Relaxed structures: P41212 Ti5Si4(001) on Pnma NiSi(001)

3 cells of Ti5Si4(001) on 8 of NiSi(001), with [100] along [010]; the film is strained by +2.0% and −0.3% in the plane and −0.3% along its normal. The learned potential PET-MAD placed the film on the substrate, for up to three pairs of terminations. DFT then relaxed up to 6 Å on each side of the interface, with the rest of the substrate held and the rest of the film rigid, and the same atoms of each slab alone.

The interface (80 Ni, 128 Si and 60 Ti atoms), relaxed in r2SCAN+rVV10:
268
Lattice="6.657 0 0 0 20.4359 0 0 0 38.4" pbc="T T F"
Si 2.498 0.936 6.744
Si 5.826 0.936 6.744
Si 2.498 6.045 6.744
Si 5.826 6.045 6.744
Si 2.498 11.154 6.744
Si 5.826 11.154 6.744
Si 2.498 16.263 6.744
Si 5.826 16.263 6.744
Ni 0.832 2.421 7.16
Ni 4.16 2.421 7.16
Ni 0.832 7.53 7.16
Ni 4.16 7.53 7.16
Ni 0.832 12.639 7.16
Ni 4.16 12.639 7.16
Ni 0.832 17.748 7.16
Ni 4.16 17.748 7.16
Ni 0.833 5.022 7.823
Ni 4.161 5.022 7.823
Ni 0.833 10.131 7.823
Ni 4.161 10.131 7.823
Ni 0.833 15.24 7.823
Ni 4.161 15.24 7.823
Ni 0.833 20.349 7.823
Ni 4.161 20.349 7.823
Si 2.496 3.463 8.298
Si 5.825 3.463 8.298
Si 2.496 8.572 8.298
Si 5.825 8.572 8.298
Si 2.496 13.681 8.298
Si 5.825 13.681 8.298
Si 2.496 18.79 8.298
Si 5.825 18.79 8.298
Si 0.832 1.612 9.315
Si 4.161 1.612 9.315
Si 0.832 6.721 9.315
Si 4.161 6.721 9.315
Si 0.832 11.83 9.315
Si 4.161 11.83 9.315
Si 0.832 16.939 9.315
Si 4.161 16.939 9.315
Ni 2.496 0.024 9.87
Ni 5.825 0.024 9.87
Ni 2.496 5.133 9.87
Ni 5.825 5.133 9.87
Ni 2.496 10.242 9.87
Ni 5.825 10.242 9.87
Ni 2.496 15.351 9.87
Ni 5.825 15.351 9.87
Ni 2.496 2.599 10.531
Ni 5.825 2.599 10.531
Ni 2.496 7.708 10.531
Ni 5.825 7.708 10.531
Ni 2.496 12.816 10.531
Ni 5.825 12.816 10.531
Ni 2.496 17.925 10.531
Ni 5.825 17.925 10.531
Si 0.833 4.193 11.127
Si 4.161 4.193 11.127
Si 0.833 9.302 11.127
Si 4.161 9.302 11.127
Si 0.833 14.411 11.127
Si 4.161 14.411 11.127
Si 0.833 19.52 11.127
Si 4.161 19.52 11.127
Si 2.496 0.914 12.042
Si 5.825 0.914 12.042
Si 2.496 6.023 12.042
Si 5.825 6.023 12.042
Si 2.496 11.132 12.042
Si 5.825 11.132 12.042
Si 2.496 16.241 12.042
Si 5.825 16.241 12.042
Ni 0.832 2.513 12.631
Ni 4.161 2.513 12.631
Ni 0.832 7.622 12.631
Ni 4.161 7.622 12.631
Ni 0.832 12.731 12.631
Ni 4.161 12.731 12.631
Ni 0.832 17.84 12.631
Ni 4.161 17.84 12.631
Ni 0.832 5.068 13.313
Ni 4.161 5.068 13.313
Ni 0.832 10.177 13.313
Ni 4.161 10.177 13.313
Ni 0.832 15.286 13.313
Ni 4.161 15.286 13.313
Ni 0.832 20.395 13.313
Ni 4.161 20.395 13.313
Si 2.496 3.469 13.902
Si 5.825 3.469 13.902
Si 2.496 8.578 13.902
Si 5.825 8.578 13.902
Si 2.496 13.687 13.902
Si 5.825 13.687 13.902
Si 2.496 18.796 13.902
Si 5.825 18.796 13.902
Si 0.878 1.647 14.793
Si 4.177 6.743 14.835
Si 0.893 6.757 14.808
Si 0.791 11.85 14.813
Si 4.117 11.845 14.839
Si 0.814 16.959 14.838
Si 4.09 16.973 14.802
Si 4.187 1.619 14.865
Ni 5.926 5.159 15.339
Ni 2.458 0.019 15.448
Ni 5.858 0.034 15.375
Ni 2.534 5.126 15.435
Ni 2.494 10.228 15.445
Ni 5.72 15.35 15.355
Ni 5.821 10.258 15.506
Ni 2.447 15.375 15.459
Ni 5.873 7.722 16.037
Ni 2.412 12.78 16.043
Ni 5.762 17.896 16.042
Ni 5.924 2.548 16.075
Ni 2.522 7.68 16.119
Ni 5.771 12.802 16.087
Ni 2.526 2.595 16.171
Ni 2.478 17.883 16.197
Si 4.281 4.112 16.546
Si 0.749 14.427 16.621
Si 4.174 19.494 16.625
Si 0.893 4.181 16.727
Si 0.854 9.284 16.747
Si 4.037 14.349 16.716
Si 0.776 19.422 16.692
Si 4.152 9.28 16.756
Si 5.556 16.141 17.442
Si 6.003 5.944 17.481
Si 6.083 0.784 17.642
Si 2.407 0.905 17.653
Si 5.664 11.257 17.713
Si 2.654 6.238 17.829
Si 2.25 11.003 17.761
Si 2.402 16.21 17.818
Ni 0.934 12.808 18.109
Ni 4.562 2.425 18.19
Ni 0.614 7.648 18.199
Ni 4.614 7.606 18.205
Ni 3.663 12.739 18.213
Ni 0.506 17.683 18.155
Ni 0.672 2.567 18.329
Ni 4.271 17.835 18.278
Ni 4.406 4.983 18.613
Ni 4.244 20.323 18.737
Si 2.714 3.546 18.83
Ni 0.42 15.22 18.802
Ni 4.014 10.16 18.941
Si 2.261 18.752 18.936
Ni 0.966 5.123 19.001
Si 5.631 13.413 19.073
Ni 4.142 15.224 19.103
Si 6.02 9.167 19.529
Ni 1.48 0.37 19.703
Si 2.139 14.048 19.728
Si 6.19 19.195 19.651
Si 5.732 3.568 19.91
Ni 6.411 11.419 19.872
Si 5.713 16.806 19.96
Si 3.461 1.492 20.083
Si 1.541 7.174 20.108
Si 3.727 8.075 20.117
Ti 1.672 9.764 20.538
Ti 1.692 16.705 20.581
Ti 3.808 12.147 20.67
Ti 3.579 5.309 20.781
Ti 1.451 3.009 20.879
Ti 3.834 18.92 20.85
Ti 5.837 0.887 21.24
Ti 6.041 14.475 21.368
Ti 5.938 7.515 21.493
Si 1.326 12.261 21.465
Si 1.339 19.246 21.499
Si 1.18 5.469 21.63
Si 4.008 9.631 21.831
Si 4.072 16.375 21.786
Si 3.927 2.828 21.965
Ti 5.963 11.011 22.311
Ti 2.65 14.372 22.256
Ti 6.027 17.9 22.267
Ti 2.58 0.79 22.417
Ti 5.875 4.191 22.401
Ti 2.606 7.579 22.409
Si 0.678 9.01 23.011
Si 4.645 13.016 23.024
Si 0.764 15.843 22.982
Si 0.576 2.136 23.079
Si 4.544 6.157 23.124
Si 4.636 19.872 23.089
Ti 2.674 17.862 23.433
Ti 2.565 4.254 23.523
Ti 2.646 11.046 23.451
Ti 0.486 13.23 23.81
Ti 0.42 6.423 23.898
Ti 0.475 20.038 23.868
Ti 5.005 15.454 24.216
Ti 4.912 1.814 24.295
Ti 4.939 8.612 24.266
Si 0.317 17.514 24.641
Si 0.264 3.877 24.697
Si 0.296 10.705 24.655
Si 2.98 13.446 24.749
Si 2.939 6.634 24.838
Si 2.974 20.24 24.808
Ti 1.578 1.782 25.382
Ti 4.929 5.212 25.442
Ti 1.576 8.613 25.373
Ti 4.952 12.019 25.384
Ti 1.593 15.407 25.352
Ti 4.97 18.821 25.406
Si 3.563 3.226 25.959
Si 3.563 10.038 25.959
Si 3.563 16.85 25.959
Si 6.251 0.472 26.14
Si 6.251 7.284 26.14
Si 6.251 14.096 26.14
Ti 1.6 5.241 26.526
Ti 1.6 12.053 26.526
Ti 1.6 18.865 26.526
Ti 6.076 3.009 26.896
Ti 6.076 9.821 26.896
Ti 6.076 16.633 26.896
Ti 3.899 0.812 27.301
Ti 3.899 7.624 27.301
Ti 3.899 14.436 27.301
Si 1.921 2.807 27.664
Si 1.921 9.619 27.664
Si 1.921 16.431 27.664
Si 5.869 5.6 27.827
Si 5.869 12.412 27.827
Si 5.869 19.224 27.827
Ti 3.938 4.156 28.392
Ti 3.938 10.968 28.392
Ti 3.938 17.78 28.392
Ti 0.622 0.815 28.451
Ti 0.622 7.627 28.451
Ti 0.622 14.439 28.451
Si 2.566 6.202 29.026
Si 2.566 13.014 29.026
Si 2.566 19.826 29.026
Si 5.22 2.135 29.174
Si 5.22 8.947 29.174
Si 5.22 15.759 29.174
Ti 0.595 4.132 29.42
Ti 0.595 10.944 29.42
Ti 0.595 17.756 29.42
Ti 2.765 1.925 29.97
Ti 2.765 8.737 29.97
Ti 2.765 15.549 29.97
Ti 4.927 6.506 30.225
Ti 4.927 13.318 30.225
Ti 4.927 20.13 30.225
Si 2.876 4.519 30.765
Si 2.876 11.331 30.765
Si 2.876 18.142 30.765
Si 0.258 1.839 30.86
Si 0.258 8.651 30.86
Si 0.258 15.463 30.86
Ti 4.852 3.204 31.432
Ti 1.552 6.597 31.357
Ti 4.852 10.016 31.432
Ti 1.552 13.409 31.357
Ti 4.852 16.828 31.432
Ti 1.552 20.221 31.357
Si 6.405 5.028 31.731
Si 6.405 11.84 31.731
Si 6.405 18.652 31.731

The strained slab of P41212 Ti5Si4(001) alone (48 Si and 60 Ti atoms), relaxed in r2SCAN+rVV10:
108
Lattice="6.657 0 0 0 20.4359 0 0 0 25.6" pbc="T T F"
Si 5.419 16.859 6.944
Si 3.455 1.232 6.975
Si 3.531 8.069 6.99
Ti 1.662 3.07 7.68
Ti 3.723 5.341 7.732
Ti 1.697 9.858 7.705
Ti 1.403 16.744 7.682
Ti 3.747 18.911 7.674
Ti 3.684 11.89 7.761
Si 1.221 12.386 8.232
Si 1.26 5.529 8.345
Ti 5.706 0.796 8.438
Ti 5.763 7.505 8.428
Ti 5.84 14.532 8.403
Si 1.309 19.149 8.444
Si 4.026 2.818 8.647
Si 3.87 16.355 8.635
Si 4.063 9.538 8.764
Ti 5.951 11.06 9.249
Ti 2.525 14.348 9.248
Ti 2.57 0.759 9.349
Ti 5.948 4.245 9.253
Ti 2.558 7.536 9.332
Ti 5.921 17.844 9.283
Si 0.627 2.188 9.876
Si 0.62 8.983 9.877
Si 4.524 12.967 9.947
Si 4.518 6.108 10.042
Si 0.646 15.806 9.952
Si 4.514 19.745 10.019
Ti 2.591 10.972 10.343
Ti 2.601 4.15 10.378
Ti 2.612 17.799 10.41
Ti 0.396 13.214 10.736
Ti 0.402 6.394 10.757
Ti 0.395 20.038 10.752
Ti 4.901 1.782 11.173
Ti 4.906 8.579 11.197
Ti 4.889 15.398 11.173
Si 0.245 3.863 11.571
Si 0.242 10.671 11.564
Si 0.259 17.497 11.602
Si 2.906 6.578 11.749
Si 2.902 13.387 11.68
Si 2.906 20.211 11.75
Ti 1.531 1.759 12.267
Ti 4.902 5.157 12.349
Ti 1.53 8.567 12.271
Ti 4.896 11.981 12.319
Ti 1.54 15.365 12.287
Ti 4.898 18.786 12.346
Si 3.515 3.183 12.874
Si 3.515 9.995 12.874
Si 3.515 16.807 12.874
Si 6.203 0.429 13.054
Si 6.203 7.241 13.054
Si 6.203 14.053 13.054
Ti 1.552 5.198 13.441
Ti 1.552 12.01 13.441
Ti 1.552 18.822 13.441
Ti 6.028 2.966 13.81
Ti 6.028 9.778 13.81
Ti 6.028 16.59 13.81
Ti 3.851 0.769 14.215
Ti 3.851 7.581 14.215
Ti 3.851 14.393 14.215
Si 1.873 2.764 14.579
Si 1.873 9.576 14.579
Si 1.873 16.388 14.579
Si 5.822 5.556 14.741
Si 5.822 12.368 14.741
Si 5.822 19.18 14.741
Ti 3.891 4.113 15.307
Ti 3.891 10.925 15.307
Ti 3.891 17.737 15.307
Ti 0.575 0.772 15.366
Ti 0.575 7.584 15.366
Ti 0.575 14.396 15.366
Si 2.518 6.159 15.94
Si 2.518 12.971 15.94
Si 2.518 19.783 15.94
Si 5.173 2.091 16.088
Si 5.173 8.903 16.088
Si 5.173 15.715 16.088
Ti 0.547 4.088 16.334
Ti 0.547 10.9 16.334
Ti 0.547 17.712 16.334
Ti 2.717 1.881 16.884
Ti 2.717 8.694 16.884
Ti 2.717 15.505 16.884
Ti 4.88 6.463 17.139
Ti 4.88 13.275 17.139
Ti 4.88 20.087 17.139
Si 2.828 4.475 17.68
Si 2.828 11.287 17.68
Si 2.828 18.099 17.68
Si 0.211 1.795 17.774
Si 0.211 8.607 17.774
Si 0.211 15.419 17.774
Ti 4.804 3.16 18.347
Ti 1.505 6.554 18.271
Ti 4.804 9.972 18.347
Ti 1.505 13.366 18.271
Ti 4.804 16.784 18.347
Ti 1.505 20.178 18.271
Si 6.357 4.985 18.645
Si 6.357 11.797 18.645
Si 6.357 18.609 18.645

The interface (80 Ni, 128 Si and 60 Ti atoms), relaxed in r2SCAN+rVV10:
268
Lattice="6.657 0 0 0 20.4359 0 0 0 38.4" pbc="T T F"
Si 2.498 0.936 6.746
Si 5.826 0.936 6.746
Si 2.498 6.045 6.746
Si 5.826 6.045 6.746
Si 2.498 11.154 6.746
Si 5.826 11.154 6.746
Si 2.498 16.263 6.746
Si 5.826 16.263 6.746
Ni 0.832 2.421 7.163
Ni 4.16 2.421 7.163
Ni 0.832 7.53 7.163
Ni 4.16 7.53 7.163
Ni 0.832 12.639 7.163
Ni 4.16 12.639 7.163
Ni 0.832 17.748 7.163
Ni 4.16 17.748 7.163
Ni 0.833 5.022 7.825
Ni 4.161 5.022 7.825
Ni 0.833 10.131 7.825
Ni 4.161 10.131 7.825
Ni 0.833 15.24 7.825
Ni 4.161 15.24 7.825
Ni 0.833 20.349 7.825
Ni 4.161 20.349 7.825
Si 2.496 3.463 8.301
Si 5.825 3.463 8.301
Si 2.496 8.572 8.301
Si 5.825 8.572 8.301
Si 2.496 13.681 8.301
Si 5.825 13.681 8.301
Si 2.496 18.79 8.301
Si 5.825 18.79 8.301
Si 0.832 1.612 9.318
Si 4.161 1.612 9.318
Si 0.832 6.721 9.318
Si 4.161 6.721 9.318
Si 0.832 11.83 9.318
Si 4.161 11.83 9.318
Si 0.832 16.939 9.318
Si 4.161 16.939 9.318
Ni 2.496 0.024 9.873
Ni 5.825 0.024 9.873
Ni 2.496 5.133 9.873
Ni 5.825 5.133 9.873
Ni 2.496 10.242 9.873
Ni 5.825 10.242 9.873
Ni 2.496 15.351 9.873
Ni 5.825 15.351 9.873
Ni 2.496 2.599 10.534
Ni 5.825 2.599 10.534
Ni 2.496 7.708 10.534
Ni 5.825 7.708 10.534
Ni 2.496 12.816 10.534
Ni 5.825 12.816 10.534
Ni 2.496 17.925 10.534
Ni 5.825 17.925 10.534
Si 0.833 4.193 11.13
Si 4.161 4.193 11.13
Si 0.833 9.302 11.13
Si 4.161 9.302 11.13
Si 0.833 14.411 11.13
Si 4.161 14.411 11.13
Si 0.833 19.52 11.13
Si 4.161 19.52 11.13
Si 2.496 0.914 12.045
Si 5.825 0.914 12.045
Si 2.496 6.023 12.045
Si 5.825 6.023 12.045
Si 2.496 11.132 12.045
Si 5.825 11.132 12.045
Si 2.496 16.241 12.045
Si 5.825 16.241 12.045
Ni 0.832 2.513 12.633
Ni 4.161 2.513 12.633
Ni 0.832 7.622 12.633
Ni 4.161 7.622 12.633
Ni 0.832 12.731 12.633
Ni 4.161 12.731 12.633
Ni 0.832 17.84 12.633
Ni 4.161 17.84 12.633
Ni 0.832 5.068 13.316
Ni 4.161 5.068 13.316
Ni 0.832 10.177 13.316
Ni 4.161 10.177 13.316
Ni 0.832 15.286 13.316
Ni 4.161 15.286 13.316
Ni 0.832 20.395 13.316
Ni 4.161 20.395 13.316
Si 2.496 3.469 13.905
Si 5.825 3.469 13.905
Si 2.496 8.578 13.905
Si 5.825 8.578 13.905
Si 2.496 13.687 13.905
Si 5.825 13.687 13.905
Si 2.496 18.796 13.905
Si 5.825 18.796 13.905
Si 0.821 1.635 14.843
Si 4.204 1.651 14.8
Si 4.149 6.692 14.846
Si 0.841 11.868 14.788
Si 4.15 11.889 14.837
Si 0.823 16.94 14.774
Si 0.824 6.737 14.863
Si 4.133 16.977 14.875
Ni 2.518 0.032 15.327
Ni 2.502 10.292 15.413
Ni 5.832 10.311 15.363
Ni 5.787 15.361 15.391
Ni 5.792 0.028 15.458
Ni 5.869 5.091 15.54
Ni 2.46 15.349 15.493
Ni 2.414 5.096 15.562
Ni 2.548 2.591 16.054
Ni 2.514 7.668 16.052
Ni 5.786 7.713 16.062
Ni 2.441 12.819 16.103
Ni 5.873 12.835 16.069
Ni 2.373 17.925 16.085
Ni 5.909 17.942 16.065
Ni 5.841 2.517 16.174
Si 0.822 9.285 16.573
Si 4.199 9.431 16.637
Si 4.145 4.124 16.742
Si 4.147 14.263 16.716
Si 4.199 19.299 16.696
Si 0.808 19.547 16.706
Si 0.74 14.405 16.795
Si 0.828 4.019 16.984
Si 2.636 0.781 17.361
Si 5.711 16.269 17.514
Si 2.53 11.095 17.649
Si 5.677 6.118 17.658
Si 5.808 11.294 17.654
Si 2.22 16.202 17.666
Si 5.862 0.8 17.794
Si 2.525 5.951 17.817
Ni 0.953 7.572 18.013
Ni 4.06 7.798 18.043
Ni 4.156 2.341 18.161
Ni 0.986 12.703 18.29
Ni 0.554 17.858 18.404
Si 2.7 18.54 18.356
Ni 3.9 12.763 18.586
Ni 0.703 10.029 18.737
Ni 4.084 15.358 18.664
Ni 0.328 2.566 18.8
Ni 4.332 10.199 18.929
Ni 1.138 20.352 18.876
Ni 0.567 5.148 18.995
Ni 4.06 20.255 18.964
Ni 0.347 15.287 19.095
Ni 4.763 17.758 19.079
Si 5.945 8.258 19.206
Si 5.132 3.989 19.291
Si 2.471 8.651 19.32
Si 2.465 1.595 19.548
Ni 4.19 5.967 19.46
Si 2.298 14.214 19.556
Si 5.969 13.199 19.795
Si 6.079 19.504 19.995
Ti 2.561 4.004 20.052
Ti 2.389 16.932 20.184
Ti 2.27 11.081 20.316
Si 6.463 17.083 20.708
Ti 4.737 1.74 20.779
Si 6.33 10.444 20.76
Si 0.095 3.633 20.943
Ti 4.358 8.419 20.977
Ti 4.499 15.121 20.962
Si 2.633 20.035 21.057
Si 2.664 6.454 21.226
Ti 1.082 8.454 21.531
Ti 1.209 1.531 21.715
Ti 4.634 4.922 21.718
Ti 4.532 11.775 21.662
Si 2.62 13.242 21.67
Ti 4.47 18.481 21.681
Ti 1.14 15.162 21.806
Si 5.893 0.109 22.377
Si 3.216 2.98 22.465
Si 5.899 7.006 22.461
Si 3.077 9.869 22.518
Si 5.908 13.744 22.498
Si 3.159 16.553 22.565
Ti 1.288 4.969 22.817
Ti 1.24 18.497 22.805
Ti 1.137 11.708 22.954
Ti 5.752 2.731 23.235
Ti 5.656 9.563 23.242
Ti 5.705 16.358 23.248
Ti 3.566 0.547 23.629
Ti 3.51 7.396 23.684
Ti 3.577 14.201 23.805
Si 5.531 18.872 24.025
Si 5.563 5.277 24.07
Si 5.467 12.057 24.081
Si 1.577 2.529 24.168
Si 1.496 9.325 24.17
Si 1.524 16.153 24.231
Ti 0.181 0.537 24.725
Ti 3.568 3.95 24.81
Ti 0.158 7.372 24.786
Ti 0.155 14.17 24.804
Ti 3.538 17.578 24.828
Ti 3.491 10.738 24.864
Si 2.16 5.925 25.336
Si 2.164 19.561 25.333
Si 2.145 12.734 25.373
Si 4.859 1.883 25.519
Si 4.837 8.698 25.532
Si 4.871 15.54 25.555
Ti 0.182 3.91 25.928
Ti 0.182 10.722 25.928
Ti 0.182 17.534 25.928
Ti 4.66 6.148 26.305
Ti 4.66 12.96 26.305
Ti 4.66 19.772 26.305
Ti 2.491 1.513 26.703
Ti 2.491 8.325 26.703
Ti 2.491 15.137 26.703
Si 0.496 6.33 27.056
Si 0.496 13.142 27.056
Si 0.496 19.954 27.056
Si 4.467 3.555 27.259
Si 4.467 10.367 27.259
Si 4.467 17.179 27.259
Ti 5.873 1.536 27.825
Ti 2.537 4.993 27.775
Ti 5.873 8.348 27.825
Ti 2.537 11.805 27.775
Ti 5.873 15.159 27.825
Ti 2.537 18.617 27.775
Si 1.161 2.945 28.421
Si 1.161 9.757 28.421
Si 1.161 16.569 28.421
Si 3.802 0.206 28.562
Si 3.802 7.018 28.562
Si 3.802 13.83 28.562
Ti 5.859 5.033 28.883
Ti 5.859 11.845 28.883
Ti 5.859 18.657 28.883
Ti 1.326 0.376 29.316
Ti 1.326 7.188 29.316
Ti 1.326 14 29.316
Ti 3.498 2.597 29.833
Ti 3.498 9.409 29.833
Ti 3.498 16.221 29.833
Si 1.593 4.596 30.114
Si 1.593 11.408 30.114
Si 1.593 18.22 30.114
Si 5.458 0.643 30.183
Si 5.458 7.455 30.183
Si 5.458 14.267 30.183
Ti 0.211 2.587 30.826
Ti 0.211 9.399 30.826
Ti 0.211 16.211 30.826
Ti 3.471 6.027 30.896
Ti 3.471 12.839 30.896
Ti 3.471 19.651 30.896
Si 5.027 4.156 31.323
Si 5.027 10.968 31.323
Si 5.027 17.78 31.323
Ti 0.172 5.982 31.623
Ti 0.172 12.794 31.623
Ti 0.172 19.605 31.623
Si 1.99 1.064 31.723
Si 1.99 7.876 31.723
Si 1.99 14.688 31.723

The strained slab of P41212 Ti5Si4(001) alone (48 Si and 60 Ti atoms), relaxed in r2SCAN+rVV10:
108
Lattice="6.657 0 0 0 20.4359 0 0 0 25.6" pbc="T T F"
Ti 2.276 3.934 7.121
Ti 2.276 10.746 7.121
Ti 2.276 17.558 7.121
Si 6.476 3.396 7.548
Si 6.476 10.208 7.548
Si 6.476 17.02 7.548
Ti 4.448 1.613 7.721
Ti 4.448 8.425 7.721
Ti 4.448 15.237 7.721
Si 2.715 6.414 7.875
Si 2.716 13.226 7.875
Si 2.716 20.038 7.875
Ti 4.593 4.839 8.438
Ti 4.593 11.651 8.438
Ti 4.593 18.463 8.438
Ti 1.236 1.505 8.537
Ti 1.236 8.317 8.537
Ti 1.236 15.129 8.537
Si 5.894 0.133 9.151
Si 5.894 6.945 9.151
Si 5.894 13.757 9.151
Si 3.145 2.998 9.282
Si 3.145 9.81 9.282
Si 3.145 16.622 9.282
Ti 1.237 4.907 9.522
Ti 1.237 11.719 9.522
Ti 1.237 18.531 9.522
Ti 5.695 2.704 10.011
Ti 5.695 9.516 10.011
Ti 5.695 16.328 10.011
Ti 3.538 0.557 10.443
Ti 3.538 7.369 10.443
Ti 3.538 14.181 10.443
Si 5.528 5.243 10.786
Si 5.528 12.055 10.786
Si 5.528 18.867 10.786
Si 1.541 2.521 10.97
Si 1.541 9.333 10.97
Si 1.541 16.145 10.97
Ti 0.164 0.535 11.5
Ti 0.164 7.348 11.5
Ti 0.164 14.159 11.5
Ti 3.537 3.942 11.597
Ti 3.537 10.755 11.597
Ti 3.537 17.566 11.597
Si 2.152 5.921 12.094
Si 2.152 12.733 12.094
Si 2.152 19.545 12.094
Si 4.851 1.879 12.284
Si 4.851 8.691 12.284
Si 4.851 15.503 12.284
Ti 0.178 3.901 12.673
Ti 0.178 10.713 12.673
Ti 0.178 17.525 12.673
Ti 4.656 6.139 13.05
Ti 4.656 12.951 13.05
Ti 4.656 19.763 13.05
Ti 2.487 1.504 13.447
Ti 2.487 8.316 13.447
Ti 2.487 15.128 13.447
Si 0.492 6.321 13.801
Si 0.492 13.133 13.801
Si 0.492 19.945 13.801
Si 4.463 3.546 14.004
Si 4.463 10.358 14.004
Si 4.463 17.171 14.004
Ti 2.533 4.984 14.52
Ti 2.533 11.796 14.52
Ti 2.533 18.608 14.52
Ti 5.869 1.527 14.57
Ti 5.869 8.339 14.57
Ti 5.869 15.151 14.57
Si 1.157 2.936 15.166
Si 1.157 9.748 15.166
Si 1.157 16.56 15.166
Si 3.798 0.197 15.307
Si 3.798 7.009 15.307
Si 3.798 13.821 15.307
Ti 5.855 5.024 15.627
Ti 5.855 11.836 15.627
Ti 5.855 18.648 15.627
Ti 1.322 0.367 16.061
Ti 1.322 7.179 16.061
Ti 1.322 13.991 16.061
Ti 3.494 2.588 16.578
Ti 3.494 9.4 16.578
Ti 3.494 16.212 16.578
Si 5.454 0.634 16.928
Si 1.589 4.587 16.859
Si 5.454 7.446 16.928
Si 1.589 11.399 16.859
Si 5.454 14.258 16.928
Si 1.589 18.211 16.859
Ti 0.207 2.578 17.571
Ti 3.467 6.018 17.641
Ti 0.207 9.39 17.571
Ti 3.467 12.83 17.641
Ti 0.207 16.202 17.571
Ti 3.467 19.642 17.641
Si 5.023 4.147 18.068
Si 5.023 10.959 18.068
Si 5.023 17.771 18.068
Ti 0.168 5.973 18.368
Ti 0.168 12.785 18.368
Ti 0.168 19.597 18.368
Si 1.986 1.055 18.468
Si 1.986 7.867 18.468
Si 1.986 14.679 18.468
